Relaxed structures: R-3m SrZrN2(10-14) on P42/mnm MnF2(110)

1 cell of SrZrN2(10-14) on 1 of MnF2(110), with [1-210] along [001]; the film is strained by −2.4% and −3.4% in the plane and +1.7% along its normal. The learned potential PET-MAD placed the film on the substrate, for up to three pairs of terminations. DFT then relaxed up to 6 Å on each side of the interface, with the rest of the substrate held and the rest of the film rigid, and the same atoms of each slab alone.

The interface (24 F, 12 Mn, 20 N, 10 Sr and 10 Zr atoms), relaxed in r2SCAN+rVV10:
76
Lattice="3.2897 0 0 0 6.8383 0 0 0 60.48" pbc="T T F"
F 0 0 7.836
Mn 1.645 0 9.177
F 1.645 2.078 9.177
Mn 0 3.419 9.177
F 1.645 4.76 9.177
F 0 0 10.517
F 0 3.419 11.255
Mn 0 0 12.596
F 1.645 1.341 12.596
Mn 1.645 3.419 12.596
F 1.645 5.498 12.596
F 0 3.419 13.937
F 0 0 14.674
Mn 1.645 0 16.015
F 1.645 2.078 16.015
Mn 0 3.419 16.015
F 1.645 4.76 16.015
F 0 0 17.356
F 0 3.419 18.093
Mn 0 0 19.434
F 1.645 1.341 19.434
Mn 1.645 3.419 19.434
F 1.645 5.498 19.434
F 0 3.419 20.775
F 0 0 21.512
Mn 3.288 3.395 22.789
F 1.643 2.062 22.851
F 1.643 4.721 22.971
Mn 1.644 6.819 23.004
F 3.289 0.014 24.352
F 3.287 3.086 24.859
Mn 1.642 2.998 26.068
F 1.644 5.167 26.619
F 1.644 1.039 27.094
Mn 3.289 6.407 27.216
F 3.287 3.287 27.389
Sr 1.642 4.043 29.129
N 3.287 6.117 29.294
Zr 1.642 0.755 29.811
N 3.287 2.167 29.955
N 1.642 0.668 31.904
Sr 3.287 5.56 32.017
Zr 3.287 2.264 32.12
N 1.642 3.685 32.324
N 3.289 2.237 34.407
Sr 1.643 0.314 34.587
Zr 1.64 3.727 34.575
N 3.287 5.234 34.773
N 1.644 3.788 36.886
Sr 3.288 1.865 37.066
Zr 3.284 5.277 37.054
N 1.643 6.785 37.253
N 3.289 5.338 39.365
Sr 1.643 3.415 39.545
Zr 1.64 6.828 39.533
N 3.287 1.497 39.732
N 1.644 0.051 41.844
Zr 3.284 1.541 42.013
Sr 3.288 4.966 42.024
N 1.643 3.048 42.211
N 3.289 1.602 44.323
Zr 1.64 3.091 44.492
Sr 1.643 6.517 44.503
N 3.287 4.598 44.69
N 1.644 3.152 46.803
Sr 3.288 1.229 46.982
Zr 3.284 4.642 46.971
N 1.643 6.149 47.169
N 3.287 4.689 49.255
Sr 1.642 2.792 49.441
Zr 1.639 6.113 49.457
N 3.284 0.837 49.616
Zr 3.284 0.925 51.706
N 1.642 6.227 51.689
N 1.641 2.362 51.936
Sr 0 4.339 52.225

The strained slab of R-3m SrZrN2(10-14) alone (20 N, 10 Sr and 10 Zr atoms), relaxed in r2SCAN+rVV10:
40
Lattice="3.2897 0 0 0 6.8383 0 0 0 36" pbc="T T F"
Sr 1.641 3.778 6.549
N 3.286 5.756 6.835
Zr 1.639 0.355 7.066
N 3.286 1.891 7.082
N 1.639 0.443 9.154
Zr 3.285 2.002 9.311
Sr 3.284 5.32 9.331
N 1.64 3.424 9.517
N 3.287 1.978 11.626
Sr 1.641 0.055 11.806
Zr 1.638 3.468 11.795
N 3.286 4.975 11.993
N 1.642 3.529 14.106
Sr 3.286 1.606 14.285
Zr 3.283 5.019 14.274
N 1.641 6.526 14.472
N 3.287 5.08 16.585
Sr 1.641 3.157 16.765
Zr 1.638 6.57 16.753
N 3.286 1.238 16.951
N 1.642 6.631 19.064
Zr 3.283 1.282 19.232
Sr 3.286 4.707 19.244
N 1.641 2.789 19.431
N 3.287 1.343 21.543
Zr 1.638 2.833 21.711
Sr 1.641 6.258 21.723
N 3.286 4.34 21.91
N 1.642 2.894 24.022
Sr 3.286 0.971 24.202
Zr 3.283 4.383 24.191
N 1.641 5.891 24.389
N 3.285 4.43 26.475
Sr 1.64 2.534 26.66
Zr 1.638 5.854 26.676
N 3.283 0.579 26.836
Zr 3.282 0.666 28.926
N 1.641 5.969 28.908
N 1.639 2.103 29.156
Sr 3.288 4.081 29.445
